Relaxed structures from a DFT study of a vacancy of La in La2O3 (P-3m1)

They can include metastable forms and reference structures, such as a clean host or a free molecule. Learned potentials proposed many of the starting structures, and made any amorphous part.

A periodic cell (La47O72, net moment 1 μB), relaxed in HSE06:
119
Lattice="0 13.6321 0 11.8057 -6.816 0 0 -6.816 -12.254" pbc="T T T"
O 9.856 -10.242 -12.195
O 7.907 -6.861 -12.198
O 5.898 -3.406 -12.237
O 7.826 -0.028 -12.191
O 0.001 0.107 -12.202
O 3.916 0.149 -12.229
O 2.022 -3.036 -12.111
O 11.584 -0.316 -12.147
La 9.813 -7.965 -10.762
La 0.023 -4.488 -10.805
La 3.864 -4.382 -10.787
La 5.958 -1.113 -10.755
La 5.965 -8.001 -10.705
La 7.796 -4.587 -10.728
La 11.725 -4.608 -10.653
La 1.966 -1.057 -10.727
La 9.829 -1.146 -10.703
La 7.938 2.225 -10.718
La 3.978 2.266 -10.689
La 1.795 5.686 -10.745
O 5.797 -5.712 -10.177
O 1.971 -5.644 -10.184
O 3.894 4.602 -10.17
O 7.84 -9.144 -10.089
O 11.801 -9.045 -10.092
O 7.875 -2.343 -10.09
O 3.961 -2.171 -10.067
O 9.882 1.14 -10.077
O 5.93 1.173 -10.059
O 1.967 1.273 -10.062
O 9.784 -5.686 -10.041
O 11.781 -2.359 -10.001
O 9.759 -7.989 -8.363
O 0.017 -4.518 -8.373
O 3.916 -4.48 -8.373
O 5.997 -1.128 -8.36
O 1.911 5.755 -8.364
O 5.904 -7.953 -8.323
O 7.782 -4.582 -8.288
O 9.833 -1.133 -8.255
O 3.964 2.295 -8.255
O 7.933 2.258 -8.253
O 11.765 -4.602 -8.186
O 1.97 -1.044 -8.175
La 11.754 -9.054 -7.701
La 5.814 -5.687 -7.679
La 4.008 -2.202 -7.685
La 3.859 4.594 -7.677
La 1.963 8 -7.7
La 9.768 -5.748 -7.596
La 7.893 -2.297 -7.64
La 5.945 1.114 -7.611
La 9.909 1.127 -7.639
La 1.981 1.243 -7.56
La 0.016 4.53 -7.596
La 7.834 4.53 -7.626
O 1.988 3.663 -6.329
O 11.557 -7.051 -6.168
O 4.205 -0.165 -6.195
O 3.915 6.902 -6.216
O 7.855 -6.865 -6.131
O 1.957 -3.368 -6.11
O 5.801 -3.357 -6.078
O 9.763 -3.436 -6.091
O 7.889 -0.038 -6.087
O 5.949 3.413 -6.104
O 0.027 6.915 -6.146
O 9.945 3.43 -6.045
La 1.957 -1.163 -4.94
O 1.976 1.137 -4.808
La 1.957 5.742 -4.661
La 9.878 -7.993 -4.592
La 7.876 -4.564 -4.587
La 3.936 -4.497 -4.619
La 11.761 -4.548 -4.557
La 5.881 -1.15 -4.595
La 9.815 -1.139 -4.601
La 3.992 2.301 -4.587
La 7.914 2.261 -4.629
La 5.923 5.671 -4.618
La 0.025 9.137 -4.585
O 9.814 -5.724 -3.964
O 5.966 1.122 -3.983
O 7.852 4.516 -3.95
O 0.02 4.562 -4.033
O 3.908 4.589 -4.028
O 1.986 8.006 -3.962
O 5.894 7.951 -3.968
O 7.869 -2.297 -3.92
O 9.868 1.126 -3.949
O 3.77 -2.18 -3.82
O 0.203 -2.147 -3.775
O 4.108 2.357 -2.279
O 11.687 -4.482 -2.248
O 9.87 -1.165 -2.155
O 7.903 2.262 -2.171
O 11.8 2.257 -2.178
O 9.786 5.648 -2.179
O 1.956 5.733 -2.225
O 5.882 5.668 -2.168
O 3.966 9.075 -2.202
O 7.891 -4.575 -2.138
O 5.917 -1.125 -2.131
La 5.944 1.198 -1.606
La 0.062 4.487 -1.556
La 3.88 4.505 -1.564
La 9.906 -5.711 -1.527
La 4.042 -2.4 -1.463
La 7.897 -2.292 -1.518
La 9.876 1.11 -1.51
La 7.842 4.536 -1.525
La 5.911 7.92 -1.517
La 1.974 7.962 -1.534
La 11.685 4.494 -1.396
O 2.941 -0.086 -0.86
O 1.973 10.518 -0.236
O 5.841 -3.391 -0.07
O 3.978 0.001 -0.05
O 9.912 3.389 -0.061

A periodic cell (La47O72, charge -2, net moment 1 μB), relaxed in HSE06:
119
Lattice="0 13.6321 0 11.8057 -6.816 0 0 -6.816 -12.254" pbc="T T T"
O 1.972 3.429 -12.251
O 4.236 -6.978 -12.177
O 7.939 -6.866 -12.237
O 11.803 -6.739 -12.221
O 5.898 -3.394 -12.207
O 9.745 -3.422 -12.212
O 1.977 -3.046 -12.165
O 11.524 -0.172 -12.151
O 7.787 -0.042 -12.178
O 3.956 0.064 -12.222
O 5.978 3.355 -12.25
La 9.828 -7.947 -10.753
La -0.001 -4.524 -10.797
La 3.938 -4.533 -10.836
La 7.872 2.247 -10.754
La 1.953 5.716 -10.843
La 5.895 -7.954 -10.746
La 7.873 -4.529 -10.721
La 1.959 -1.12 -10.733
La 5.898 -1.124 -10.725
La 9.837 -1.135 -10.734
La 0.002 2.269 -10.726
La 3.918 2.274 -10.726
O 1.973 -5.642 -10.192
O 7.889 -9.133 -10.089
O 11.783 -9.073 -10.059
O 5.909 -5.657 -10.071
O 9.84 -5.68 -10.059
O 3.953 -2.275 -10.052
O 1.964 1.188 -10.066
O 9.842 1.158 -10.056
O 0.025 4.527 -10.076
O 3.902 4.53 -10.081
O 7.815 -2.278 -10.01
O 5.895 1.148 -10.033
O 3.924 -4.545 -8.363
O 1.961 5.768 -8.416
O 5.896 -7.955 -8.277
O 9.779 -7.971 -8.337
O 0.015 -4.534 -8.336
O 7.875 -4.542 -8.26
O 9.835 -1.139 -8.261
O 7.868 2.261 -8.289
O 1.968 -1.112 -8.241
O 5.867 -1.107 -8.192
O -0.001 2.272 -8.247
O 3.922 2.274 -8.24
La 11.767 -9.058 -7.654
La 5.891 -5.673 -7.662
La 3.91 -2.327 -7.677
La 9.863 1.143 -7.654
La 7.855 4.533 -7.667
La 0.05 4.569 -7.666
La 3.866 4.579 -7.673
La 1.965 7.979 -7.706
La 9.846 -5.714 -7.632
La 7.863 -2.269 -7.63
La 1.945 1.156 -7.572
La 5.924 1.187 -7.648
O 1.954 3.726 -6.264
O 11.562 -6.947 -6.229
O 3.908 6.894 -6.16
O 7.846 -6.842 -6.103
O 1.995 -3.387 -6.117
O 5.906 -3.447 -6.139
O 3.972 -0.017 -6.147
O 7.911 -0.022 -6.098
O 5.905 3.365 -6.088
O 9.816 3.368 -6.147
O 0.027 6.877 -6.143
O 9.886 -3.443 -6.043
O 2.148 1.054 -5.029
La 1.971 5.747 -4.652
La 9.804 -7.977 -4.644
La 7.906 -4.582 -4.607
La 3.958 -4.543 -4.608
La 11.791 -4.524 -4.626
La 1.946 -1.26 -4.583
La 5.98 -1.184 -4.611
La 9.867 -1.158 -4.61
La 7.887 2.239 -4.603
La 11.791 2.259 -4.604
La 4.053 2.37 -4.572
La 5.922 5.697 -4.608
O 9.863 -5.713 -4.007
O 3.989 -2.263 -4.014
O 7.917 -2.314 -3.961
O 5.927 1.076 -4.009
O 7.832 4.503 -3.962
O 11.746 4.516 -3.993
O 0.04 4.56 -4.014
O 3.93 4.628 -4.002
O 9.85 1.111 -3.941
O 1.968 8.022 -3.948
O 5.918 7.955 -3.949
O 11.748 -4.496 -2.341
O 1.958 -1.312 -2.287
O 4.112 2.39 -2.277
O 7.924 -4.584 -2.167
O 5.966 -1.177 -2.224
O 9.878 -1.167 -2.169
O 7.857 2.237 -2.167
O 11.784 2.288 -2.155
O 1.969 5.745 -2.219
O 5.898 5.686 -2.171
O 9.794 5.661 -2.21
O 3.954 9.116 -2.17
La 9.965 -5.698 -1.555
La 0.084 4.475 -1.557
La 7.912 -2.31 -1.514
La 3.921 -2.208 -1.543
La 5.844 1.102 -1.54
La 9.839 1.11 -1.498
La 3.893 4.539 -1.534
La 7.848 4.52 -1.519
La 1.966 7.997 -1.517
La 5.915 7.961 -1.502
La 0.003 11.414 -1.532
O 9.909 -3.456 -0.005

A periodic cell (La47O72, charge -1), relaxed in HSE06:
119
Lattice="0 13.6321 0 11.8057 -6.816 0 0 -6.816 -12.254" pbc="T T T"
O 9.87 -10.242 -12.23
O 4.276 -7.016 -12.229
O 11.791 -6.696 -12.224
O 9.796 -3.465 -12.202
O 7.824 -0.054 -12.163
O 5.963 3.33 -12.217
O 6.041 -3.373 -12.145
O 11.541 -0.171 -12.124
La 11.768 -11.35 -10.793
La 1.904 5.724 -10.83
La 5.878 -7.998 -10.717
La 9.844 -7.98 -10.725
La 3.922 -4.565 -10.736
La 7.955 -4.596 -10.663
La 1.941 -1.114 -10.688
La 5.953 -1.1 -10.685
La 9.836 -1.134 -10.727
La 0.011 2.278 -10.711
La 3.903 2.291 -10.706
La 7.86 2.258 -10.742
O 1.954 -5.622 -10.178
O 7.889 -9.115 -10.088
O 5.919 -5.67 -10.076
O 3.968 -2.275 -10.085
O 7.846 -2.349 -10.068
O 5.856 1.136 -10.066
O 9.834 1.162 -10.056
O 3.866 4.53 -10.094
O 11.789 -9.081 -10.049
O 9.876 -5.715 -10.024
O 1.975 1.18 -10.035
O 0.012 4.534 -10.043
O 1.939 5.791 -8.411
O 11.792 -11.355 -8.334
O 5.89 -7.966 -8.292
O 9.787 -7.991 -8.317
O 3.936 -4.567 -8.269
O 7.89 -4.59 -8.255
O 5.971 -1.162 -8.328
O 7.857 2.263 -8.303
O 1.989 -1.112 -8.229
O 9.81 -1.119 -8.24
O 0.025 2.278 -8.219
O 3.91 2.28 -8.198
La 5.902 1.095 -7.651
La 3.846 4.608 -7.693
La 1.925 8.005 -7.67
La 11.792 -9.065 -7.622
La 5.91 -5.705 -7.638
La 9.885 -5.73 -7.594
La 3.973 -2.264 -7.636
La 7.892 -2.332 -7.626
La 1.944 1.13 -7.553
La 9.836 1.168 -7.647
La 7.856 4.525 -7.648
La 0.032 4.582 -7.64
O 11.611 -6.944 -6.264
O 1.954 -3.396 -6.151
O 4.216 -0.082 -6.217
O 2.026 3.736 -6.242
O 7.813 -6.877 -6.1
O 5.934 -3.412 -6.144
O 9.831 -3.421 -6.109
O 5.872 3.361 -6.051
O 9.79 3.382 -6.135
O 3.942 6.734 -6.072
O 0.04 6.874 -6.149
O 7.787 0.058 -6.023
La 3.984 2.313 -4.866
O 2 1.179 -4.783
La 9.796 -7.982 -4.653
La 1.974 5.731 -4.65
La 7.884 -4.579 -4.615
La 3.946 -4.521 -4.611
La 11.776 -4.506 -4.582
La 1.968 -1.15 -4.583
La 5.928 -1.134 -4.635
La 9.843 -1.133 -4.606
La 7.821 2.233 -4.559
La 11.789 2.296 -4.627
La 5.861 5.655 -4.562
O 9.842 -5.724 -4.014
O 3.965 -2.261 -4.015
O 7.925 -2.319 -3.973
O 9.831 1.136 -3.958
O 0.016 4.589 -4.021
O 11.772 4.568 -4.016
O 1.972 8.042 -3.986
O 7.822 4.51 -3.939
O 5.895 7.941 -3.95
O 5.728 1.177 -3.788
O 3.885 4.396 -3.807
O 11.695 -4.46 -2.28
O 1.973 -1.257 -2.275
O 1.897 5.833 -2.258
O 7.919 -4.601 -2.171
O 5.99 -1.255 -2.226
O 9.855 -1.138 -2.17
O 11.783 2.336 -2.203
O 9.806 5.661 -2.215
O 3.95 9.126 -2.178
O 7.888 2.247 -2.145
O 5.897 5.705 -2.127
La 0.031 11.444 -1.552
La 9.951 -5.702 -1.549
La 7.949 -2.353 -1.535
La 3.913 -2.2 -1.542
La 9.889 1.144 -1.506
La 0.054 4.516 -1.546
La 7.899 4.549 -1.545
La 5.91 7.993 -1.506
La 1.937 8.071 -1.534
La 6.068 0.886 -1.418
La 3.776 4.832 -1.431
O 4.944 2.871 -0.655
O 3.879 6.856 -0.067
O 7.883 -0.023 -0.035
O 1.939 3.872 0
O 1.936 10.242 0

A periodic cell (La47O72, charge -1), relaxed in HSE06:
119
Lattice="0 13.6321 0 11.8057 -6.816 0 0 -6.816 -12.254" pbc="T T T"
O 9.837 -10.226 -12.198
O 4.132 -6.885 -12.154
O 7.917 -6.861 -12.176
O 11.802 -6.691 -12.221
O 5.898 -3.405 -12.218
O 11.524 -0.262 -12.2
O 7.82 -0.024 -12.192
O 3.926 0.123 -12.224
O 1.991 -3.019 -12.139
La 9.797 -7.941 -10.76
La 0.005 -4.471 -10.811
La 3.878 -4.434 -10.818
La 5.954 -1.127 -10.759
La 1.908 5.74 -10.836
La 5.931 -7.977 -10.697
La 7.807 -4.579 -10.726
La 11.77 -4.57 -10.677
La 1.967 -1.069 -10.732
La 9.844 -1.124 -10.708
La 3.962 2.246 -10.683
La 7.914 2.245 -10.716
O 1.946 -5.61 -10.184
O 7.838 -9.134 -10.069
O 11.787 -9.034 -10.095
O 5.836 -5.684 -10.121
O 7.89 -2.333 -10.085
O 3.958 -2.199 -10.086
O 9.866 1.16 -10.068
O 0.016 4.505 -10.052
O 3.902 4.534 -10.123
O 9.806 -5.656 -10.049
O 1.965 1.246 -10.044
O 5.924 1.161 -10.047
O 9.753 -7.964 -8.362
O 0.003 -4.502 -8.37
O 3.913 -4.495 -8.385
O 5.993 -1.142 -8.362
O 1.956 5.786 -8.377
O 5.893 -7.94 -8.292
O 7.803 -4.567 -8.269
O 9.845 -1.119 -8.253
O 11.782 -4.564 -8.203
O 1.968 -1.053 -8.196
O 3.953 2.27 -8.225
O 7.915 2.266 -8.24
La 11.75 -9.04 -7.702
La 5.818 -5.666 -7.663
La 3.997 -2.219 -7.7
La 3.859 4.584 -7.673
La 1.959 8.012 -7.709
La 9.792 -5.722 -7.608
La 7.903 -2.286 -7.644
La 5.936 1.099 -7.607
La 9.902 1.147 -7.639
La 1.966 1.224 -7.555
La 7.834 4.542 -7.627
La 0.057 4.57 -7.644
O 1.98 3.699 -6.322
O 11.565 -7.028 -6.196
O 4.183 -0.204 -6.203
O 0.032 6.933 -6.159
O 3.909 6.941 -6.185
O 7.865 -6.861 -6.11
O 5.794 -3.367 -6.084
O 9.778 -3.435 -6.081
O 1.957 -3.336 -6.115
O 7.87 -0.04 -6.095
O 5.935 3.41 -6.083
O 9.946 3.454 -6.06
La 1.977 -1.151 -4.923
O 1.971 1.159 -4.835
La 1.956 5.777 -4.663
La 9.87 -7.985 -4.602
La 7.886 -4.567 -4.591
La 3.933 -4.489 -4.599
La 11.757 -4.516 -4.569
La 5.877 -1.163 -4.6
La 9.816 -1.134 -4.611
La 3.979 2.335 -4.59
La 7.87 2.254 -4.611
La 5.922 5.685 -4.617
La 0.008 9.159 -4.589
O 9.827 -5.723 -3.973
O 5.918 1.109 -3.992
O 9.846 1.14 -3.967
O 7.848 4.51 -3.953
O 0.02 4.591 -4.034
O 3.904 4.625 -4.037
O 1.966 8.042 -3.961
O 5.898 7.96 -3.963
O 7.883 -2.302 -3.939
O 3.77 -2.17 -3.808
O 0.202 -2.128 -3.775
O 11.672 -4.451 -2.263
O 4.098 2.414 -2.295
O 5.947 -1.149 -2.163
O 9.863 -1.147 -2.168
O 7.854 2.243 -2.162
O 11.763 2.282 -2.198
O 9.778 5.639 -2.197
O 5.887 5.678 -2.172
O 1.952 5.759 -2.232
O 3.966 9.08 -2.19
O 7.895 -4.575 -2.149
La 5.846 1.161 -1.587
La 0.066 4.516 -1.558
La 3.867 4.546 -1.562
La 9.917 -5.715 -1.53
La 7.908 -2.297 -1.521
La 9.849 1.124 -1.518
La 7.835 4.521 -1.528
La 5.91 7.934 -1.515
La 1.955 8.014 -1.521
La 4.055 -2.347 -1.424
La 11.682 4.512 -1.393
O 2.959 -0.311 -0.733
O 1.925 10.333 -0.188
O 9.9 3.413 -0.086
O 5.875 -3.395 -0.049

A periodic cell (La47O72, net moment 1 μB), relaxed in HSE06:
119
Lattice="0 13.6321 0 11.8057 -6.816 0 0 -6.816 -12.254" pbc="T T T"
O 4.278 -6.991 -12.185
O 9.799 -3.463 -12.219
O 5.968 -3.39 -12.213
O 1.878 -3.232 -12.207
O 7.801 -0.055 -12.178
O 0.013 0.093 -12.232
O 5.96 3.328 -12.223
O 1.948 3.411 -12.244
O 11.527 -0.123 -12.096
La 11.736 -11.425 -10.777
La 1.912 5.713 -10.818
La 5.893 -7.995 -10.707
La 9.866 -7.991 -10.744
La 3.95 -4.643 -10.709
La 7.965 -4.607 -10.67
La 5.931 -1.101 -10.706
La 9.82 -1.14 -10.728
La 1.96 -1.031 -10.673
La 0.01 2.291 -10.716
La 3.917 2.309 -10.708
La 7.845 2.256 -10.738
O 1.951 -5.648 -10.154
O 3.912 -2.302 -10.164
O 7.904 -9.115 -10.096
O 7.823 -2.357 -10.095
O 0.055 -2.285 -10.133
O 5.847 1.134 -10.066
O 0.004 4.534 -10.054
O 3.88 4.531 -10.085
O 5.949 -5.679 -10.049
O 9.89 -5.717 -10.042
O 9.794 1.144 -10.042
O 1.981 1.161 -10.046
O 9.828 -8.003 -8.356
O 5.941 -1.173 -8.358
O 1.94 5.773 -8.405
O 11.776 -11.371 -8.343
O 5.903 -7.968 -8.274
O 3.946 -4.584 -8.264
O 7.914 -4.589 -8.256
O 1.997 -1.096 -8.284
O 7.843 2.267 -8.296
O 9.799 -1.128 -8.245
O 0.039 2.277 -8.226
O 3.9 2.283 -8.184
La 3.964 -2.281 -7.651
La 5.892 1.086 -7.655
La 7.883 4.525 -7.658
La 3.854 4.612 -7.683
La 1.919 7.991 -7.664
La 5.933 -5.7 -7.625
La 9.904 -5.741 -7.607
La 0.008 -2.265 -7.648
La 7.872 -2.331 -7.643
La 9.818 1.162 -7.638
La 0.024 4.585 -7.64
La 1.945 1.124 -7.525
O 11.641 -6.964 -6.284
O 1.951 -3.386 -6.175
O 5.93 -3.395 -6.168
O 4.198 -0.102 -6.226
O 2.014 3.75 -6.2
O 0.038 6.873 -6.152
O 7.857 -6.873 -6.11
O 9.85 -3.408 -6.092
O 9.808 3.401 -6.15
O 3.939 6.73 -6.059
O 7.782 0.051 -6.039
O 5.876 3.37 -6.038
La 3.992 2.326 -4.865
O 2.006 1.185 -4.789
La 9.822 -7.972 -4.655
La 7.918 -4.563 -4.623
La 3.952 -4.527 -4.61
La 11.801 -4.471 -4.573
La 1.974 -1.145 -4.573
La 5.915 -1.134 -4.638
La 9.817 -1.113 -4.633
La 7.811 2.253 -4.567
La 11.79 2.297 -4.625
La 1.981 5.725 -4.634
La 5.893 5.673 -4.602
O 9.885 -5.704 -4.004
O 3.96 -2.27 -4.005
O 7.912 -2.309 -3.976
O 11.798 -2.186 -3.991
O 9.824 1.157 -3.967
O 11.785 4.564 -4
O 1.972 8.023 -3.968
O 5.918 7.961 -3.975
O 7.844 4.527 -3.943
O 5.726 1.184 -3.797
O 3.919 4.421 -3.806
O 1.977 -1.246 -2.257
O 7.939 -4.587 -2.182
O 11.747 -4.417 -2.25
O 5.972 -1.241 -2.219
O 9.82 -1.109 -2.181
O 7.878 2.267 -2.152
O 11.789 2.334 -2.195
O 5.917 5.73 -2.162
O 9.825 5.678 -2.208
O 1.925 5.775 -2.181
O 3.956 9.119 -2.177
La 9.975 -5.679 -1.552
La 11.765 -2.237 -1.579
La 7.923 4.568 -1.55
La 7.924 -2.341 -1.535
La 3.911 -2.203 -1.538
La 9.87 1.176 -1.515
La 3.894 4.87 -1.479
La 5.939 8.021 -1.52
La 1.941 8.064 -1.53
La 0.038 11.444 -1.55
La 6.058 0.904 -1.424
O 4.839 2.837 -0.67
O 3.904 6.844 -0.057
O 9.86 -3.416 0
O 7.877 -0.003 -0.035

A periodic cell (La47O72, charge -2, net moment 1 μB), relaxed in HSE06:
119
Lattice="0 13.6321 0 11.8057 -6.816 0 0 -6.816 -12.254" pbc="T T T"
O 9.885 -10.205 -12.23
O 11.796 -6.688 -12.236
O 9.81 -3.452 -12.228
O 6.085 -3.334 -12.173
O 11.536 -0.192 -12.173
O 7.842 -0.048 -12.185
O 5.974 3.332 -12.224
O 1.958 3.412 -12.247
O 4.164 -7.153 -12.128
O 1.772 -2.973 -12.146
La 3.934 -4.552 -10.86
La 0.011 -4.469 -10.805
La 1.975 5.73 -10.843
La 5.872 -7.999 -10.723
La 9.828 -7.951 -10.72
La 7.928 -4.561 -10.695
La 1.942 -1.116 -10.687
La 5.964 -1.14 -10.713
La 9.869 -1.116 -10.724
La 0.019 2.293 -10.709
La 3.914 2.261 -10.698
La 7.874 2.256 -10.741
O 1.968 -5.618 -10.191
O 7.893 -9.122 -10.081
O 5.907 -5.666 -10.115
O 3.963 -2.282 -10.11
O 5.881 1.122 -10.07
O 9.857 1.178 -10.064
O 11.764 -9.035 -9.999
O 9.875 -5.684 -10.027
O 7.894 -2.318 -10.041
O 1.966 1.183 -10.022
O 0.033 4.542 -10.041
O 3.891 4.481 -10.049
O 1.976 5.792 -8.408
O 5.898 -7.957 -8.294
O 9.767 -7.964 -8.302
O 3.948 -4.556 -8.266
O 7.876 -4.575 -8.27
O 0.013 -4.513 -8.333
O 5.969 -1.179 -8.337
O 7.869 2.259 -8.299
O 1.998 -1.113 -8.211
O 9.843 -1.103 -8.228
O 3.919 2.248 -8.19
O 0.027 2.294 -8.208
La 5.904 -5.689 -7.662
La 3.983 -2.275 -7.65
La 5.912 1.078 -7.655
La 9.866 1.184 -7.659
La 7.854 4.524 -7.651
La 3.872 4.583 -7.679
La 1.953 8.011 -7.696
La 11.78 -9.044 -7.612
La 9.873 -5.704 -7.603
La 7.909 -2.316 -7.627
La 0.064 4.601 -7.646
La 1.942 1.134 -7.541
O 11.608 -6.919 -6.267
O 4.237 -0.089 -6.196
O 9.795 3.389 -6.153
O 2.037 3.73 -6.243
O 0.064 6.89 -6.157
O 7.808 -6.86 -6.088
O 1.976 -3.405 -6.117
O 5.944 -3.417 -6.134
O 9.812 -3.418 -6.101
O 5.867 3.359 -6.069
O 3.96 6.754 -6.062
O 7.802 0.041 -6.034
O 2.006 1.175 -4.787
La 3.998 2.307 -4.827
La 9.794 -7.973 -4.651
La 7.882 -4.565 -4.609
La 3.953 -4.526 -4.611
La 11.777 -4.507 -4.586
La 1.983 -1.162 -4.584
La 5.932 -1.125 -4.619
La 9.846 -1.128 -4.611
La 7.842 2.239 -4.577
La 1.997 5.724 -4.637
La 5.877 5.675 -4.577
La 0.013 9.107 -4.627
O 9.84 -5.718 -4.013
O 3.982 -2.267 -4.007
O 7.921 -2.301 -3.957
O 9.847 1.143 -3.972
O 7.824 4.508 -3.954
O 0.023 4.597 -4.038
O 11.775 4.567 -4.033
O 1.985 8.019 -3.966
O 5.907 7.951 -3.938
O 5.772 1.186 -3.816
O 3.914 4.415 -3.836
O 11.689 -4.456 -2.293
O 1.976 -1.274 -2.288
O 7.922 -4.58 -2.161
O 5.977 -1.2 -2.192
O 9.856 -1.124 -2.181
O 7.896 2.247 -2.165
O 9.809 5.665 -2.232
O 1.944 5.783 -2.232
O 0 9.141 -2.206
O 3.957 9.112 -2.173
O 5.899 5.707 -2.145
La 0.028 11.444 -1.553
La 9.952 -5.706 -1.546
La 7.937 -2.32 -1.526
La 3.918 -2.211 -1.534
La 9.896 1.15 -1.508
La 0.051 4.519 -1.544
La 7.886 4.541 -1.528
La 1.957 8.035 -1.523
La 5.919 7.991 -1.498
La 6.031 0.995 -1.428
La 3.853 4.738 -1.438
O 4.339 2.516 -0.993
O 7.907 0.002 -0.011
O 3.904 6.849 -0.035

A periodic cell (La47O72, charge -3), relaxed in HSE06:
119
Lattice="0 13.6321 0 11.8057 -6.816 0 0 -6.816 -12.254" pbc="T T T"
O 9.871 -10.236 -12.223
O 4.202 -6.991 -12.15
O 7.936 -6.857 -12.204
O 9.791 -3.466 -12.246
O 5.879 -3.42 -12.223
O 1.972 -3.032 -12.17
O 11.548 -0.175 -12.15
O 7.814 -0.041 -12.204
O 0.023 0.091 -12.249
O 3.92 0.092 -12.25
O 5.958 3.351 -12.246
La 11.804 -11.331 -10.809
La 3.945 -4.515 -10.809
La 1.972 5.733 -10.846
La 5.884 -7.957 -10.745
La 9.813 -7.97 -10.749
La 7.891 -4.574 -10.74
La 5.937 -1.154 -10.749
La 1.972 -1.113 -10.723
La 9.866 -1.141 -10.746
La 7.859 2.242 -10.74
La 0.022 2.262 -10.714
La 3.922 2.262 -10.713
O 1.972 -5.623 -10.193
O 7.869 -9.141 -10.081
O 11.79 -9.066 -10.066
O 5.905 -5.659 -10.075
O 9.867 -5.694 -10.055
O 3.959 -2.25 -10.066
O 7.88 -2.325 -10.082
O 5.882 1.122 -10.055
O 9.844 1.156 -10.076
O 0.043 4.518 -10.073
O 3.9 4.518 -10.073
O 1.972 1.184 -10.038
O 0.006 -4.532 -8.353
O 3.938 -4.532 -8.353
O 1.972 5.786 -8.422
O 9.77 -7.989 -8.343
O 5.894 -7.949 -8.285
O 7.881 -4.574 -8.287
O 5.98 -1.173 -8.344
O 9.856 -1.133 -8.285
O 7.868 2.242 -8.287
O 1.972 -1.102 -8.224
O 0.021 2.263 -8.216
O 3.923 2.264 -8.216
La 11.777 -9.057 -7.651
La 5.889 -5.672 -7.665
La 7.912 -2.306 -7.662
La 3.972 -2.241 -7.652
La 9.861 1.144 -7.665
La 7.838 4.51 -7.662
La 0.071 4.572 -7.667
La 3.873 4.573 -7.667
La 1.972 8.006 -7.707
La 9.858 -5.732 -7.63
La 5.891 1.084 -7.63
La 1.972 1.144 -7.512
O 11.549 -6.973 -6.252
O 4.201 -0.158 -6.252
O 1.972 3.749 -6.286
O 0.029 6.884 -6.155
O 3.914 6.884 -6.155
O 7.843 -6.854 -6.101
O 1.972 -3.41 -6.121
O 5.932 -3.44 -6.142
O 9.827 -3.422 -6.077
O 7.906 -0.038 -6.101
O 5.923 3.395 -6.077
O 9.818 3.376 -6.142
O 1.972 1.158 -4.879
La 1.972 5.745 -4.659
La 9.805 -7.979 -4.644
La 7.883 -4.571 -4.607
La 3.944 -4.533 -4.619
La 11.76 -4.508 -4.586
La 1.972 -1.172 -4.589
La 5.944 -1.163 -4.644
La 9.841 -1.142 -4.61
La 7.867 2.245 -4.607
La 3.99 2.309 -4.586
La 5.909 5.674 -4.61
La 0 9.099 -4.619
O 9.831 -5.723 -3.991
O 3.975 -2.268 -4.004
O 5.918 1.093 -3.991
O 9.845 1.129 -3.952
O 11.774 4.548 -4.004
O 0.025 4.59 -4.01
O 3.919 4.59 -4.01
O 5.904 7.945 -3.952
O 1.972 8.017 -3.957
O 7.914 -2.312 -3.946
O 7.836 4.504 -3.946
O 11.675 -4.455 -2.282
O 1.972 -1.281 -2.288
O 4.074 2.361 -2.283
O 7.899 -4.578 -2.16
O 5.949 -1.163 -2.202
O 9.861 -1.145 -2.162
O 7.851 2.238 -2.16
O 11.797 2.3 -2.185
O 1.972 5.739 -2.233
O 5.888 5.671 -2.162
O 9.8 5.653 -2.202
O 3.952 9.116 -2.185
La 9.923 -5.704 -1.541
La 7.896 -2.3 -1.52
La 3.918 -2.213 -1.546
La 5.826 1.112 -1.541
La 9.856 1.139 -1.506
La 0.068 4.513 -1.546
La 3.876 4.513 -1.546
La 7.853 4.516 -1.52
La 1.972 7.991 -1.52
La 5.894 7.955 -1.506
La 0.026 11.419 -1.546
O 1.972 10.239 -0.01
